Relaxed structures from a DFT study of (CH3)3CNH2 adsorbed on N-terminated ε-TaN(10-11)

They can include metastable forms and reference structures, such as a clean host or a free molecule. Learned potentials proposed many of the starting structures, and made any amorphous part.

A slab (C4H11N49Ta48), relaxed in rev-vdW-DF2 with the first 56 atoms held:
112
Lattice="10.7408 0 0 0 10.4199 0 0 0 27.5" pbc="T T F"
N 3.712 1.023 6
N 9.083 3.628 6
N 3.712 6.233 6
N 9.083 8.838 6
Ta 5.541 0 6.553
Ta 0.17 2.605 6.553
Ta 5.541 5.21 6.553
Ta 0.17 7.815 6.553
Ta 2.224 0 6.961
N 7.594 0.559 6.961
Ta 7.594 2.605 6.961
N 2.224 3.164 6.961
Ta 2.224 5.21 6.961
N 7.594 5.769 6.961
Ta 7.594 7.815 6.961
N 2.224 8.374 6.961
Ta 9.648 0 7.369
Ta 4.277 2.605 7.369
Ta 9.648 5.21 7.369
Ta 4.277 7.815 7.369
N 0.735 1.023 7.922
N 6.106 3.628 7.922
N 0.735 6.233 7.922
N 6.106 8.838 7.922
N 5.292 1.023 8.447
N 10.662 3.628 8.447
N 5.292 6.233 8.447
N 10.662 8.838 8.447
Ta 7.12 0 9
Ta 1.75 2.605 9
Ta 7.12 5.21 9
Ta 1.75 7.815 9
Ta 3.803 0 9.408
N 9.174 0.559 9.408
Ta 9.174 2.605 9.408
N 3.803 3.164 9.408
Ta 3.803 5.21 9.408
N 9.174 5.769 9.408
Ta 9.174 7.815 9.408
N 3.803 8.374 9.408
Ta 0.486 0 9.816
Ta 5.857 2.605 9.816
Ta 0.486 5.21 9.816
Ta 5.857 7.815 9.816
N 2.315 1.023 10.369
N 7.685 3.628 10.369
N 2.315 6.233 10.369
N 7.685 8.838 10.369
N 6.872 1.023 10.894
N 1.501 3.628 10.894
N 6.872 6.233 10.894
N 1.501 8.838 10.894
Ta 8.7 0 11.447
Ta 3.33 2.605 11.447
Ta 8.7 5.21 11.447
Ta 3.33 7.815 11.447
Ta 5.384 5.2 11.846
Ta 0.018 7.801 11.85
N 0.007 0.554 11.855
Ta 0.015 2.595 11.851
N 5.386 3.161 11.86
N 0.012 5.761 11.857
N 5.378 8.364 11.855
Ta 5.392 10.405 11.853
Ta 7.448 2.607 12.271
Ta 2.066 5.207 12.266
Ta 7.436 7.81 12.264
Ta 2.066 10.418 12.269
N 3.907 1.022 12.797
N 9.274 3.632 12.796
N 3.899 6.233 12.794
N 9.273 8.835 12.793
N 3.044 3.603 13.336
N 8.414 6.211 13.327
N 3.041 8.817 13.341
N 8.414 1 13.359
Ta 10.348 0.018 13.929
Ta 4.984 2.637 13.933
Ta 10.349 5.218 13.931
Ta 4.971 7.835 13.935
Ta 6.856 10.393 14.248
N 1.637 0.587 14.327
Ta 1.49 2.595 14.261
N 6.99 3.23 14.284
Ta 6.855 5.229 14.261
N 1.63 5.8 14.319
Ta 1.49 7.81 14.273
N 7.005 8.385 14.325
Ta 3.742 0.031 14.593
Ta 3.728 5.238 14.595
Ta 9.104 7.834 14.589
Ta 9.088 2.612 14.672
N 5.394 0.987 15.163
N 0.014 3.583 15.152
N 5.363 6.198 15.164
N 10.739 8.798 15.167
H 7.251 2.387 16.681
N 8.262 2.559 16.803
H 8.333 3.566 17.02
H 8.75 10.303 16.986
H 10.722 1.392 17.23
H 7.199 0.26 17.797
C 8.295 0.339 17.88
C 8.739 1.793 18.022
C 10.261 1.888 18.098
H 10.599 2.936 18.11
H 8.616 10.186 18.761
H 10.617 1.393 19.013
H 6.991 2.396 19.184
C 8.089 2.432 19.254
H 8.397 3.484 19.361
H 8.39 1.897 20.166

A slab (C4H11N49Ta48), relaxed in rev-vdW-DF2 with the first 56 atoms held:
112
Lattice="10.7408 0 0 0 10.4199 0 0 0 27.5" pbc="T T F"
N 3.712 1.023 6
N 9.083 3.628 6
N 3.712 6.233 6
N 9.083 8.838 6
Ta 5.541 0 6.553
Ta 0.17 2.605 6.553
Ta 5.541 5.21 6.553
Ta 0.17 7.815 6.553
Ta 2.224 0 6.961
N 7.594 0.559 6.961
Ta 7.594 2.605 6.961
N 2.224 3.164 6.961
Ta 2.224 5.21 6.961
N 7.594 5.769 6.961
Ta 7.594 7.815 6.961
N 2.224 8.374 6.961
Ta 9.648 0 7.369
Ta 4.277 2.605 7.369
Ta 9.648 5.21 7.369
Ta 4.277 7.815 7.369
N 0.735 1.023 7.922
N 6.106 3.628 7.922
N 0.735 6.233 7.922
N 6.106 8.838 7.922
N 5.292 1.023 8.447
N 10.662 3.628 8.447
N 5.292 6.233 8.447
N 10.662 8.838 8.447
Ta 7.12 0 9
Ta 1.75 2.605 9
Ta 7.12 5.21 9
Ta 1.75 7.815 9
Ta 3.803 0 9.408
N 9.174 0.559 9.408
Ta 9.174 2.605 9.408
N 3.803 3.164 9.408
Ta 3.803 5.21 9.408
N 9.174 5.769 9.408
Ta 9.174 7.815 9.408
N 3.803 8.374 9.408
Ta 0.486 0 9.816
Ta 5.857 2.605 9.816
Ta 0.486 5.21 9.816
Ta 5.857 7.815 9.816
N 2.315 1.023 10.369
N 7.685 3.628 10.369
N 2.315 6.233 10.369
N 7.685 8.838 10.369
N 6.872 1.023 10.894
N 1.501 3.628 10.894
N 6.872 6.233 10.894
N 1.501 8.838 10.894
Ta 8.7 0 11.447
Ta 3.33 2.605 11.447
Ta 8.7 5.21 11.447
Ta 3.33 7.815 11.447
Ta 5.384 5.2 11.846
Ta 0.018 7.801 11.85
N 0.006 0.554 11.855
Ta 0.015 2.595 11.85
N 5.386 3.161 11.86
N 0.012 5.761 11.857
N 5.378 8.364 11.855
Ta 5.392 10.405 11.853
Ta 7.448 2.607 12.27
Ta 2.066 5.207 12.266
Ta 7.436 7.81 12.265
Ta 2.065 10.418 12.269
N 3.906 1.022 12.797
N 9.274 3.632 12.796
N 3.9 6.233 12.794
N 9.273 8.835 12.793
N 3.043 3.603 13.336
N 8.414 6.212 13.327
N 3.04 8.817 13.341
N 8.414 1 13.358
Ta 10.347 0.018 13.929
Ta 4.984 2.637 13.933
Ta 10.349 5.218 13.931
Ta 4.972 7.836 13.935
Ta 6.857 10.395 14.249
N 1.635 0.587 14.327
Ta 1.49 2.596 14.261
N 6.99 3.229 14.284
Ta 6.856 5.229 14.261
N 1.631 5.801 14.319
Ta 1.49 7.811 14.273
N 7.005 8.386 14.325
Ta 3.74 0.031 14.593
Ta 3.728 5.238 14.595
Ta 9.104 7.835 14.59
Ta 9.086 2.614 14.67
N 5.391 0.987 15.162
N 0.015 3.583 15.152
N 5.364 6.198 15.164
N 10.739 8.798 15.167
H 7.267 2.505 16.707
N 8.289 2.605 16.813
H 8.437 3.603 17.032
H 8.509 10.325 16.979
H 10.637 1.207 17.162
H 7.037 0.427 17.851
C 8.137 0.397 17.892
C 10.255 1.743 18.045
C 8.729 1.798 18.018
H 10.694 2.752 18.049
H 8.436 10.207 18.757
H 10.589 1.211 18.948
H 7.089 2.575 19.235
C 8.187 2.498 19.269
H 8.605 3.513 19.364
H 8.461 1.935 20.172

A slab (C4H11N49Ta48), relaxed in rev-vdW-DF2 with the first 56 atoms held:
112
Lattice="10.7408 0 0 0 10.4199 0 0 0 27.5" pbc="T T F"
N 3.712 1.023 6
N 9.083 3.628 6
N 3.712 6.233 6
N 9.083 8.838 6
Ta 5.541 0 6.553
Ta 0.17 2.605 6.553
Ta 5.541 5.21 6.553
Ta 0.17 7.815 6.553
Ta 2.224 0 6.961
N 7.594 0.559 6.961
Ta 7.594 2.605 6.961
N 2.224 3.164 6.961
Ta 2.224 5.21 6.961
N 7.594 5.769 6.961
Ta 7.594 7.815 6.961
N 2.224 8.374 6.961
Ta 9.648 0 7.369
Ta 4.277 2.605 7.369
Ta 9.648 5.21 7.369
Ta 4.277 7.815 7.369
N 0.735 1.023 7.922
N 6.106 3.628 7.922
N 0.735 6.233 7.922
N 6.106 8.838 7.922
N 5.292 1.023 8.447
N 10.662 3.628 8.447
N 5.292 6.233 8.447
N 10.662 8.838 8.447
Ta 7.12 0 9
Ta 1.75 2.605 9
Ta 7.12 5.21 9
Ta 1.75 7.815 9
Ta 3.803 0 9.408
N 9.174 0.559 9.408
Ta 9.174 2.605 9.408
N 3.803 3.164 9.408
Ta 3.803 5.21 9.408
N 9.174 5.769 9.408
Ta 9.174 7.815 9.408
N 3.803 8.374 9.408
Ta 0.486 0 9.816
Ta 5.857 2.605 9.816
Ta 0.486 5.21 9.816
Ta 5.857 7.815 9.816
N 2.315 1.023 10.369
N 7.685 3.628 10.369
N 2.315 6.233 10.369
N 7.685 8.838 10.369
N 6.872 1.023 10.894
N 1.501 3.628 10.894
N 6.872 6.233 10.894
N 1.501 8.838 10.894
Ta 8.7 0 11.447
Ta 3.33 2.605 11.447
Ta 8.7 5.21 11.447
Ta 3.33 7.815 11.447
Ta 0.014 2.595 11.846
Ta 5.389 5.196 11.85
N 0.016 0.556 11.86
N 5.383 3.156 11.857
N 0.008 5.759 11.855
Ta 0.021 7.8 11.853
N 5.377 8.369 11.855
Ta 5.385 10.41 11.85
Ta 2.077 0.002 12.27
Ta 7.436 2.602 12.266
Ta 2.065 5.205 12.265
Ta 7.436 7.813 12.269
N 3.904 1.027 12.796
N 9.27 3.628 12.794
N 3.902 6.23 12.793
N 9.276 8.837 12.797
N 8.414 0.998 13.336
N 3.043 3.607 13.327
N 8.411 6.212 13.341
N 3.043 8.815 13.358
Ta 10.354 0.032 13.933
Ta 4.979 2.613 13.931
Ta 10.342 5.231 13.935
Ta 4.977 7.833 13.929
Ta 1.486 7.79 14.249
N 1.619 0.624 14.283
Ta 1.485 2.624 14.261
N 7.001 3.196 14.319
Ta 6.86 5.206 14.273
N 1.635 5.781 14.325
N 7.006 8.402 14.327
Ta 6.86 10.411 14.261
Ta 9.098 2.633 14.595
Ta 3.734 5.23 14.59
Ta 9.111 7.846 14.593
Ta 3.716 0.009 14.671
N 5.385 0.978 15.153
N 10.734 3.593 15.164
N 5.369 6.193 15.167
N 0.021 8.802 15.162
H 1.891 10.307 16.698
N 2.912 10.416 16.81
H 3.05 0.996 17.027
H 3.161 7.718 16.981
H 5.273 9.045 17.176
H 1.678 8.223 17.848
C 2.779 8.207 17.893
C 3.354 9.616 18.02
H 5.307 0.173 18.059
C 4.88 9.579 18.056
H 3.081 7.602 18.76
H 5.215 9.053 18.962
H 1.697 10.377 19.224
C 2.795 10.312 19.266
H 3.201 0.911 19.362
H 3.069 9.753 20.172

A slab (C4H11N49Ta48), relaxed in rev-vdW-DF2 with the first 56 atoms held:
112
Lattice="10.7408 0 0 0 10.4199 0 0 0 27.5" pbc="T T F"
N 3.712 1.023 6
N 9.083 3.628 6
N 3.712 6.233 6
N 9.083 8.838 6
Ta 5.541 0 6.553
Ta 0.17 2.605 6.553
Ta 5.541 5.21 6.553
Ta 0.17 7.815 6.553
Ta 2.224 0 6.961
N 7.594 0.559 6.961
Ta 7.594 2.605 6.961
N 2.224 3.164 6.961
Ta 2.224 5.21 6.961
N 7.594 5.769 6.961
Ta 7.594 7.815 6.961
N 2.224 8.374 6.961
Ta 9.648 0 7.369
Ta 4.277 2.605 7.369
Ta 9.648 5.21 7.369
Ta 4.277 7.815 7.369
N 0.735 1.023 7.922
N 6.106 3.628 7.922
N 0.735 6.233 7.922
N 6.106 8.838 7.922
N 5.292 1.023 8.447
N 10.662 3.628 8.447
N 5.292 6.233 8.447
N 10.662 8.838 8.447
Ta 7.12 0 9
Ta 1.75 2.605 9
Ta 7.12 5.21 9
Ta 1.75 7.815 9
Ta 3.803 0 9.408
N 9.174 0.559 9.408
Ta 9.174 2.605 9.408
N 3.803 3.164 9.408
Ta 3.803 5.21 9.408
N 9.174 5.769 9.408
Ta 9.174 7.815 9.408
N 3.803 8.374 9.408
Ta 0.486 0 9.816
Ta 5.857 2.605 9.816
Ta 0.486 5.21 9.816
Ta 5.857 7.815 9.816
N 2.315 1.023 10.369
N 7.685 3.628 10.369
N 2.315 6.233 10.369
N 7.685 8.838 10.369
N 6.872 1.023 10.894
N 1.501 3.628 10.894
N 6.872 6.233 10.894
N 1.501 8.838 10.894
Ta 8.7 0 11.447
Ta 3.33 2.605 11.447
Ta 8.7 5.21 11.447
Ta 3.33 7.815 11.447
Ta 0.018 2.591 11.85
Ta 5.384 10.41 11.846
N 0.012 0.551 11.857
N 5.378 3.154 11.855
Ta 5.392 5.195 11.853
N 0.006 5.764 11.855
Ta 0.014 7.805 11.851
N 5.386 8.371 11.86
Ta 7.436 2.6 12.265
Ta 2.065 5.208 12.269
Ta 7.448 7.817 12.27
Ta 2.066 10.417 12.266
N 3.899 1.023 12.794
N 9.273 3.625 12.793
N 3.906 6.232 12.797
N 9.274 8.842 12.797
N 8.414 1.001 13.327
N 3.04 3.607 13.341
N 3.043 8.812 13.336
N 8.414 6.21 13.359
Ta 10.349 0.008 13.931
Ta 4.971 2.625 13.935
Ta 10.348 5.228 13.928
Ta 4.984 7.847 13.933
Ta 6.856 5.184 14.247
Ta 6.855 0.019 14.261
N 1.63 0.59 14.319
Ta 1.49 2.6 14.273
N 7.005 3.175 14.325
N 1.636 5.797 14.327
Ta 1.489 7.806 14.261
N 6.989 8.44 14.282
Ta 3.727 0.028 14.595
Ta 9.104 2.624 14.589
Ta 3.741 5.241 14.593
Ta 9.086 7.823 14.671
N 5.363 0.988 15.164
N 10.739 3.588 15.167
N 5.392 6.197 15.162
N 0.013 8.792 15.154
H 7.242 7.648 16.675
N 8.258 7.78 16.802
H 8.595 5.087 16.958
H 8.368 8.781 17.029
H 10.653 6.483 17.2
H 7.077 5.537 17.792
C 8.176 5.556 17.863
C 8.701 6.982 18.012
C 10.227 6.995 18.077
H 10.62 8.022 18.097
H 8.477 4.956 18.733
H 10.563 6.472 18.984
H 6.997 7.673 19.19
C 8.096 7.646 19.254
H 8.464 8.678 19.367
H 8.371 7.089 20.16

A slab (C4H11N49Ta48), relaxed in rev-vdW-DF2 with the first 56 atoms held:
112
Lattice="10.7408 0 0 0 10.4199 0 0 0 27.5" pbc="T T F"
N 3.712 1.023 6
N 9.083 3.628 6
N 3.712 6.233 6
N 9.083 8.838 6
Ta 5.541 0 6.553
Ta 0.17 2.605 6.553
Ta 5.541 5.21 6.553
Ta 0.17 7.815 6.553
Ta 2.224 0 6.961
N 7.594 0.559 6.961
Ta 7.594 2.605 6.961
N 2.224 3.164 6.961
Ta 2.224 5.21 6.961
N 7.594 5.769 6.961
Ta 7.594 7.815 6.961
N 2.224 8.374 6.961
Ta 9.648 0 7.369
Ta 4.277 2.605 7.369
Ta 9.648 5.21 7.369
Ta 4.277 7.815 7.369
N 0.735 1.023 7.922
N 6.106 3.628 7.922
N 0.735 6.233 7.922
N 6.106 8.838 7.922
N 5.292 1.023 8.447
N 10.662 3.628 8.447
N 5.292 6.233 8.447
N 10.662 8.838 8.447
Ta 7.12 0 9
Ta 1.75 2.605 9
Ta 7.12 5.21 9
Ta 1.75 7.815 9
Ta 3.803 0 9.408
N 9.174 0.559 9.408
Ta 9.174 2.605 9.408
N 3.803 3.164 9.408
Ta 3.803 5.21 9.408
N 9.174 5.769 9.408
Ta 9.174 7.815 9.408
N 3.803 8.374 9.408
Ta 0.486 0 9.816
Ta 5.857 2.605 9.816
Ta 0.486 5.21 9.816
Ta 5.857 7.815 9.816
N 2.315 1.023 10.369
N 7.685 3.628 10.369
N 2.315 6.233 10.369
N 7.685 8.838 10.369
N 6.872 1.023 10.894
N 1.501 3.628 10.894
N 6.872 6.233 10.894
N 1.501 8.838 10.894
Ta 8.7 0 11.447
Ta 3.33 2.605 11.447
Ta 8.7 5.21 11.447
Ta 3.33 7.815 11.447
Ta 0.018 2.591 11.85
Ta 5.384 10.41 11.846
N 0.012 0.551 11.857
N 5.378 3.154 11.855
Ta 5.392 5.194 11.853
N 0.007 5.764 11.855
Ta 0.014 7.805 11.851
N 5.386 8.371 11.86
Ta 7.436 2.6 12.264
Ta 2.066 5.208 12.269
Ta 7.448 7.817 12.271
Ta 2.066 10.417 12.266
N 3.899 1.023 12.794
N 9.273 3.625 12.793
N 3.907 6.233 12.797
N 9.274 8.842 12.796
N 8.414 1.002 13.327
N 3.041 3.607 13.342
N 3.043 8.812 13.336
N 8.414 6.21 13.36
Ta 10.349 0.009 13.931
Ta 4.971 2.625 13.935
Ta 10.349 5.228 13.928
Ta 4.984 7.848 13.933
Ta 6.856 5.182 14.247
Ta 6.855 0.02 14.26
N 1.63 0.591 14.318
Ta 1.489 2.601 14.272
N 7.005 3.174 14.325
N 1.637 5.797 14.327
Ta 1.49 7.805 14.261
N 6.99 8.441 14.283
Ta 3.727 0.028 14.595
Ta 9.105 2.624 14.589
Ta 3.743 5.242 14.593
Ta 9.088 7.823 14.672
N 5.362 0.988 15.164
N 10.739 3.588 15.167
N 5.395 6.197 15.163
N 0.014 8.793 15.152
H 7.239 7.533 16.66
N 8.241 7.751 16.794
H 8.905 5.112 16.991
H 8.261 8.762 17.006
H 0.02 6.754 17.281
H 7.31 5.383 17.759
C 8.396 5.536 17.871
C 8.736 7.017 18.023
C 10.246 7.217 18.136
H 10.511 8.285 18.154
H 8.73 4.986 18.762
H 10.613 6.749 19.061
H 6.922 7.497 19.141
C 8.013 7.609 19.238
H 8.245 8.68 19.352
H 8.328 7.097 20.159
